Relaxed structures from a DFT study of Be on In's site at the In core of the 30° Shockley partial in InP (F-43m)

They can include metastable forms and reference structures, such as a clean host or a free molecule. Learned potentials proposed many of the starting structures, and made any amorphous part.

The defect in the dipole's cell (BeIn287P288, charge +3), relaxed in r2SCAN:
576
Lattice="22.3452 -20.4671 0.9988 21.172 20.4671 -0.9253 0 0 16.707" pbc="T T T"
P 13.006 9.779 -0.398
In 15.431 10.628 -0.282
In 29.927 10.606 -0.322
P 15.458 13.202 -0.27
P 17.898 6.388 -0.223
P 25.153 6.374 -0.176
In 20.316 7.226 -0.183
In 27.55 7.234 -0.223
P 20.285 9.783 -0.211
P 27.518 9.78 -0.248
In 22.699 10.627 -0.202
P 22.699 13.184 -0.174
In 17.888 14.039 -0.191
In 25.107 14.033 -0.203
P 22.838 2.971 -0.08
In 17.975 3.835 -0.144
In 25.241 3.824 -0.082
P 17.949 16.606 -0.111
P 25.127 16.587 -0.128
In 20.383 17.468 -0.081
In 15.865 0.439 0.043
P 13.526 -0.483 0.142
P 27.806 -0.454 0.087
P 20.563 -0.426 0.058
In 22.967 0.42 0.059
In 30.151 0.485 0.076
P 18.306 -3.825 0.21
In 20.712 -2.979 0.182
In 13.552 -3.038 0.293
In 27.992 -3.008 0.277
P 30.52 -7.248 0.408
P 32.959 -3.775 0.413
In 11.179 -6.571 0.482
In 32.938 -6.375 0.505
P 11.229 -4.056 0.492
P 8.748 -7.315 0.623
In 6.348 -3.017 0.731
In 35.396 -2.982 0.795
P 6.385 -0.453 0.863
In 4.052 0.462 0.976
P 35.626 -0.394 1.106
P 42.906 -0.435 1.068
In 40.517 0.44 1.118
P 4.401 2.996 1.232
In 6.858 3.822 1.299
P 6.918 6.379 1.42
In 35.877 3.953 1.509
P 9.971 -0.642 1.628
P 35.969 6.478 1.551
In 9.358 7.187 1.621
In 33.519 0.814 1.716
P 11.894 2.915 1.718
In 11.793 10.645 1.673
In 14.306 3.818 1.85
P 14.246 6.377 1.769
In 31.182 7.229 1.802
P 16.652 9.788 1.816
P 31.149 9.78 1.755
In 26.313 10.629 1.848
P 21.53 6.378 1.914
P 28.77 6.401 1.853
In 16.669 7.225 1.853
In 23.939 7.225 1.91
P 23.906 9.78 1.885
In 19.074 10.629 1.875
P 19.09 13.191 1.899
P 26.306 13.182 1.872
In 21.508 14.041 1.921
P 19.196 2.977 1.966
P 26.481 2.98 2.01
P 33.442 3.279 1.966
In 21.606 3.824 1.991
In 28.876 3.859 1.996
P 21.56 16.601 2.002
In 23.976 17.465 1.985
In 12.243 0.404 2.143
In 21.936 -16.613 2.225
P 16.962 -0.426 2.192
P 24.206 -0.437 2.154
P 31.407 -0.417 2.196
In 19.363 0.428 2.151
In 26.592 0.435 2.161
P 19.516 -17.476 2.262
P 22.003 -14.058 2.322
In 24.424 -13.21 2.334
In 22 -6.387 2.346
P 21.941 -3.832 2.275
In 17.108 -2.979 2.303
In 24.35 -2.99 2.295
In 17.208 -13.168 2.383
P 17.203 -10.624 2.418
P 24.446 -10.65 2.371
In 19.614 -9.781 2.372
In 26.867 -9.812 2.422
P 19.588 -7.229 2.358
P 26.862 -7.245 2.397
In 14.754 -6.403 2.446
P 14.714 -3.848 2.408
P 29.252 -3.833 2.39
In 29.281 -6.407 2.478
In 9.962 -3.107 2.473
In 31.67 -2.986 2.455
P 31.724 -10.7 2.569
In 12.372 -9.817 2.57
P 12.36 -7.272 2.607
P 34.159 -7.237 2.616
In 7.539 -6.449 2.713
In 36.588 -6.407 2.807
P 7.56 -3.897 2.769
In 7.816 0.421 2.796
P 36.635 -3.825 2.879
In 39.089 -3.008 2.977
P 2.952 -0.441 3.08
In 0.567 0.437 3.123
P 39.276 -0.444 3.181
In 36.932 0.504 3.215
P 8.132 2.92 3.373
P 37.096 3.033 3.531
In 10.593 3.712 3.746
P 10.583 6.299 3.731
In 34.685 7.219 3.654
Be 32.319 3.979 3.842
P 32.357 6.181 3.8
In 13.001 7.197 3.839
P 13.006 9.776 3.779
In 29.935 10.647 3.836
In 27.556 7.245 3.942
P 27.529 9.796 3.926
In 15.429 10.628 3.893
P 15.453 13.201 3.902
P 15.534 2.968 3.976
P 30.285 3.132 4.007
In 17.959 3.818 4.037
P 17.89 6.376 3.955
P 25.158 6.381 3.997
In 20.309 7.223 3.994
P 20.286 9.783 3.966
In 22.701 10.633 3.975
P 22.713 13.193 4.002
In 17.882 14.036 3.986
In 25.125 14.05 3.973
P 25.185 16.612 4.048
P 22.835 2.972 4.088
In 25.231 3.829 4.072
P 17.936 16.601 4.064
In 20.366 17.46 4.096
P 20.602 -0.436 4.229
In 15.669 0.423 4.242
In 22.993 0.423 4.23
In 30.175 0.598 4.231
P 23.119 -17.475 4.311
In 25.548 -16.618 4.326
P 27.843 -0.41 4.262
In 18.339 -16.589 4.359
P 25.623 -14.061 4.427
In 20.809 -13.19 4.416
P 23.221 -7.23 4.44
In 18.373 -6.398 4.449
P 18.324 -3.843 4.384
P 25.596 -3.825 4.398
In 20.724 -2.989 4.358
P 13.228 -0.437 4.368
P 18.395 -14.04 4.455
In 28.051 -13.223 4.499
P 28.085 -10.658 4.521
P 20.819 -10.634 4.456
In 15.98 -9.815 4.518
In 23.236 -9.79 4.456
P 15.971 -7.262 4.514
In 25.638 -6.39 4.473
In 13.479 -2.987 4.473
In 28.011 -2.972 4.452
P 13.582 -10.7 4.613
In 30.512 -9.824 4.638
P 30.523 -7.243 4.583
P 32.965 -3.771 4.587
In 11.116 -6.358 4.666
In 32.94 -6.37 4.68
P 11.06 -3.769 4.683
P 8.739 -7.269 4.794
In 6.434 -3.01 4.899
In 35.404 -2.991 4.967
P 6.721 -0.447 4.989
In 4.275 0.421 5.122
P 42.853 -0.444 5.25
P 35.652 -0.407 5.271
In 40.478 0.446 5.292
P 4.436 2.975 5.399
In 6.88 3.805 5.458
P 33.426 3.283 5.638
In 35.888 3.954 5.611
P 6.928 6.369 5.583
P 35.974 6.479 5.717
In 33.519 0.806 5.756
In 9.362 7.187 5.789
In 31.184 7.226 5.823
In 11.793 10.645 5.848
P 11.844 2.881 5.926
P 31.148 9.778 5.892
In 14.278 3.788 6.038
In 28.867 3.86 6.018
P 14.233 6.354 5.95
P 28.774 6.405 6.022
In 16.658 7.214 6.029
P 16.647 9.78 5.991
In 26.311 10.625 6.019
P 19.201 2.977 6.139
P 21.531 6.378 6.088
In 23.939 7.225 6.08
P 23.904 9.778 6.061
In 19.07 10.625 6.05
P 19.089 13.189 6.073
P 26.3 13.176 6.053
In 21.509 14.042 6.094
In 23.98 17.474 6.144
P 26.476 2.981 6.153
In 21.61 3.825 6.162
P 21.563 16.603 6.17
P 16.98 -0.435 6.289
P 24.203 -0.436 6.337
In 19.374 0.427 6.286
In 26.589 0.437 6.325
P 19.504 -17.473 6.436
In 21.926 -16.608 6.405
P 31.422 -0.403 6.352
P 21.999 -14.054 6.498
In 24.417 -13.2 6.512
P 24.445 -10.642 6.547
In 19.616 -9.78 6.549
P 19.588 -7.227 6.541
In 22 -6.387 6.524
P 14.715 -3.857 6.532
P 21.942 -3.831 6.459
In 17.106 -2.987 6.457
In 24.351 -2.989 6.47
In 17.21 -13.165 6.553
P 17.205 -10.621 6.601
In 26.867 -9.806 6.6
P 26.865 -7.24 6.572
In 14.759 -6.41 6.598
P 29.26 -3.825 6.564
In 31.679 -2.974 6.628
In 12.108 0.397 6.563
P 31.726 -10.7 6.743
In 12.371 -9.823 6.683
P 12.362 -7.279 6.69
In 29.285 -6.401 6.652
P 34.159 -7.237 6.791
In 7.533 -6.462 6.903
In 9.928 -3.105 6.912
In 36.59 -6.415 6.984
P 7.53 -3.915 6.991
P 36.639 -3.835 7.053
In 39.09 -3.01 7.157
P 2.975 -0.429 7.174
In 0.58 0.437 7.249
In 7.676 0.437 7.222
P 39.271 -0.444 7.369
In 36.924 0.494 7.391
P 8.087 2.956 7.575
P 9.931 -0.633 7.737
P 37.055 3.028 7.673
In 34.772 7.321 7.817
In 10.56 3.732 7.942
In 32.347 3.963 7.883
P 10.574 6.312 7.91
P 32.367 6.486 7.963
In 12.997 7.2 8.016
P 13.006 9.778 7.954
In 29.927 10.606 7.993
P 15.563 2.973 8.149
P 17.897 6.389 8.13
In 27.551 7.234 8.108
P 20.285 9.784 8.143
P 27.519 9.78 8.1
In 15.431 10.626 8.07
P 15.458 13.2 8.079
In 25.106 14.033 8.149
P 30.013 3.02 8.171
In 17.975 3.836 8.208
In 25.237 3.827 8.23
P 25.153 6.376 8.172
In 20.315 7.227 8.169
In 22.699 10.627 8.152
P 22.698 13.184 8.18
In 17.888 14.038 8.162
P 17.949 16.605 8.241
P 25.126 16.588 8.226
P 22.836 2.971 8.259
In 20.382 17.469 8.272
P 27.807 -0.45 8.433
P 20.563 -0.426 8.409
In 15.865 0.439 8.396
In 22.967 0.421 8.405
In 30.149 0.495 8.401
P 23.125 -17.477 8.479
In 18.314 -16.595 8.526
In 25.556 -16.621 8.486
In 20.712 -2.978 8.532
P 13.526 -0.483 8.495
P 25.626 -14.063 8.592
P 18.388 -14.046 8.628
In 20.804 -13.197 8.594
P 20.817 -10.642 8.632
In 23.233 -9.798 8.634
P 23.217 -7.24 8.617
In 18.371 -6.379 8.626
In 25.633 -6.403 8.649
P 18.306 -3.824 8.562
P 25.583 -3.843 8.574
In 13.552 -3.038 8.644
In 27.996 -3.005 8.626
In 28.057 -13.235 8.667
P 28.086 -10.667 8.695
In 15.991 -9.775 8.693
P 15.962 -7.225 8.695
P 13.579 -10.604 8.788
In 30.512 -9.829 8.813
P 30.521 -7.247 8.759
In 11.179 -6.57 8.83
P 11.229 -4.056 8.843
P 32.967 -3.775 8.763
In 32.939 -6.376 8.856
P 8.748 -7.315 8.963
In 6.347 -3.016 9.084
In 35.414 -3.02 9.146
P 6.383 -0.452 9.217
In 4.05 0.462 9.33
P 42.902 -0.434 9.42
P 35.685 -0.442 9.459
In 40.511 0.44 9.466
P 4.398 2.995 9.587
In 6.856 3.821 9.654
In 35.971 3.949 9.808
P 6.917 6.378 9.774
P 35.978 6.475 9.886
P 9.971 -0.642 9.981
In 33.539 0.687 9.989
P 33.548 3.167 10.024
In 9.357 7.185 9.974
In 11.792 10.641 10.026
P 11.895 2.915 10.072
P 14.246 6.377 10.123
In 31.151 7.287 10.069
P 31.142 9.824 10.089
In 14.307 3.818 10.204
P 28.765 6.407 10.203
In 16.669 7.226 10.207
P 16.651 9.789 10.17
P 23.908 9.779 10.238
In 19.074 10.629 10.229
In 26.315 10.628 10.196
P 26.308 13.181 10.224
P 19.199 2.978 10.318
P 26.431 2.969 10.342
In 21.611 3.824 10.338
In 28.799 3.866 10.258
P 21.531 6.378 10.266
In 23.939 7.225 10.259
P 19.089 13.192 10.253
In 21.508 14.041 10.276
In 23.975 17.465 10.339
P 21.559 16.602 10.356
P 16.963 -0.424 10.545
P 24.195 -0.443 10.504
P 31.393 -0.437 10.533
In 12.244 0.403 10.497
In 19.365 0.43 10.502
In 26.581 0.423 10.5
P 19.496 -17.474 10.602
In 21.924 -16.615 10.574
P 21.937 -3.834 10.627
In 24.345 -2.995 10.645
P 21.998 -14.06 10.674
In 17.22 -13.164 10.729
In 24.42 -13.213 10.687
P 24.443 -10.653 10.724
In 19.618 -9.781 10.722
P 26.859 -7.251 10.749
P 19.588 -7.229 10.71
In 21.999 -6.389 10.697
P 29.248 -3.842 10.742
In 17.11 -2.976 10.655
P 17.207 -10.621 10.769
In 26.865 -9.816 10.774
In 14.757 -6.396 10.796
In 29.279 -6.416 10.829
P 14.716 -3.842 10.76
In 9.963 -3.108 10.825
In 31.67 -3.008 10.807
P 31.723 -10.702 10.922
In 12.379 -9.805 10.912
P 12.361 -7.262 10.957
P 34.159 -7.241 10.968
In 7.542 -6.454 11.059
P 7.561 -3.901 11.12
In 36.592 -6.425 11.163
P 36.645 -3.846 11.237
In 7.816 0.42 11.15
In 39.093 -3.014 11.333
P 2.949 -0.441 11.434
P 39.286 -0.448 11.539
In 0.563 0.437 11.476
In 36.942 0.493 11.574
P 8.132 2.919 11.726
P 37.093 3.026 11.883
In 34.785 7.289 12.001
In 10.593 3.711 12.1
P 10.583 6.298 12.085
P 13.005 9.775 12.133
In 32.326 3.959 12.171
P 32.37 6.478 12.155
In 13.001 7.196 12.193
In 29.93 10.655 12.189
P 15.538 2.969 12.33
P 17.892 6.377 12.309
In 20.311 7.222 12.348
In 27.551 7.248 12.296
P 20.288 9.782 12.32
P 27.528 9.796 12.28
In 15.429 10.625 12.25
In 22.703 10.632 12.329
P 15.453 13.198 12.264
In 17.882 14.034 12.341
In 25.127 14.049 12.326
P 22.829 2.97 12.441
P 29.999 3.004 12.364
In 17.965 3.818 12.391
In 25.221 3.831 12.426
P 25.156 6.381 12.351
P 22.715 13.192 12.355
P 17.936 16.6 12.423
P 25.186 16.611 12.401
In 20.365 17.46 12.452
P 27.792 -0.458 12.613
P 20.602 -0.434 12.582
In 15.671 0.425 12.595
In 22.993 0.422 12.584
In 30.137 0.475 12.594
P 23.107 -17.475 12.664
In 18.344 -16.593 12.715
In 25.54 -16.62 12.679
P 18.326 -3.835 12.737
In 20.726 -2.986 12.711
P 13.23 -0.435 12.722
P 25.62 -14.063 12.78
P 18.392 -14.043 12.808
In 20.808 -13.194 12.77
P 20.815 -10.639 12.81
In 23.232 -9.798 12.809
P 23.212 -7.24 12.793
In 18.383 -6.387 12.802
In 25.629 -6.408 12.826
P 25.574 -3.847 12.751
In 13.48 -2.985 12.827
In 27.988 -3.014 12.805
In 28.048 -13.226 12.853
P 28.083 -10.661 12.875
In 16.007 -9.786 12.87
P 15.979 -7.24 12.868
P 30.521 -7.248 12.937
P 32.967 -3.778 12.942
P 13.604 -10.646 12.966
In 30.511 -9.828 12.991
In 11.117 -6.354 13.019
In 32.941 -6.379 13.034
P 11.061 -3.766 13.037
P 8.739 -7.264 13.147
In 6.436 -3.014 13.253
In 35.416 -3.016 13.323
P 6.721 -0.451 13.343
In 4.276 0.42 13.475
P 35.688 -0.437 13.637
P 42.853 -0.444 13.606
In 40.479 0.446 13.654
P 4.434 2.974 13.75
In 6.879 3.804 13.81
P 6.927 6.368 13.937
In 35.974 3.948 14.01
P 35.979 6.475 14.082
In 9.361 7.187 14.143
In 33.543 0.689 14.194
In 11.792 10.644 14.202
P 11.845 2.881 14.279
P 33.554 3.169 14.285
P 14.233 6.354 14.304
In 31.149 7.285 14.266
P 16.648 9.779 14.347
P 31.141 9.822 14.265
In 14.279 3.788 14.392
P 21.533 6.377 14.443
P 28.764 6.404 14.382
In 16.659 7.213 14.384
In 23.94 7.223 14.44
P 23.906 9.776 14.415
In 19.071 10.624 14.404
In 26.312 10.624 14.377
P 19.09 13.188 14.427
P 26.301 13.175 14.407
In 21.51 14.041 14.447
P 19.206 2.978 14.495
P 26.43 2.967 14.526
In 21.616 3.824 14.523
In 28.799 3.863 14.463
P 21.565 16.602 14.524
In 23.981 17.474 14.497
P 16.981 -0.433 14.644
In 19.376 0.428 14.642
P 24.193 -0.443 14.694
P 31.393 -0.438 14.713
In 26.58 0.422 14.691
P 19.492 -17.472 14.803
In 21.918 -16.61 14.763
P 21.936 -3.835 14.813
In 17.108 -2.984 14.813
In 24.345 -2.996 14.826
P 21.995 -14.056 14.854
In 17.22 -13.165 14.913
In 24.414 -13.204 14.866
P 24.441 -10.647 14.901
In 19.618 -9.781 14.905
P 19.587 -7.229 14.896
P 26.858 -7.249 14.927
In 21.998 -6.39 14.879
P 14.716 -3.853 14.886
P 29.245 -3.843 14.919
In 12.108 0.397 14.917
P 17.206 -10.62 14.956
In 12.378 -9.813 15.048
In 26.864 -9.814 14.955
P 12.363 -7.271 15.046
In 14.762 -6.404 14.955
In 29.279 -6.416 15.007
In 31.666 -3.009 14.984
P 31.725 -10.701 15.097
P 34.158 -7.238 15.148
In 7.536 -6.467 15.263
In 36.589 -6.414 15.345
P 7.531 -3.918 15.346
In 9.929 -3.106 15.267
P 36.635 -3.834 15.424
In 39.087 -3.01 15.515
P 2.977 -0.43 15.528
In 0.582 0.437 15.604
In 7.677 0.436 15.575
P 39.273 -0.445 15.731
In 36.931 0.502 15.771
P 8.087 2.956 15.927
P 9.932 -0.633 16.09
P 37.062 3.03 16.101
In 34.771 7.319 16.19
In 10.561 3.732 16.295
P 10.574 6.313 16.263
P 32.367 6.484 16.347
In 12.997 7.201 16.369
P 15.563 2.973 16.503
In 32.348 3.963 16.457
P 30.009 3.011 16.555
P 23.127 -17.477 16.832
In 25.558 -16.621 16.839
In 18.319 -16.594 16.911
P 25.626 -14.064 16.946
P 25.58 -3.844 16.929
P 18.389 -14.045 16.991
In 20.805 -13.196 16.951
In 28.057 -13.236 17.021
P 28.086 -10.667 17.05
P 20.817 -10.642 16.989
In 23.232 -9.798 16.99
P 15.962 -7.226 17.049
P 23.216 -7.241 16.972
In 18.37 -6.38 16.981
In 25.631 -6.405 17.004
P 13.578 -10.606 17.147
In 15.991 -9.776 17.05
In 30.512 -9.83 17.168
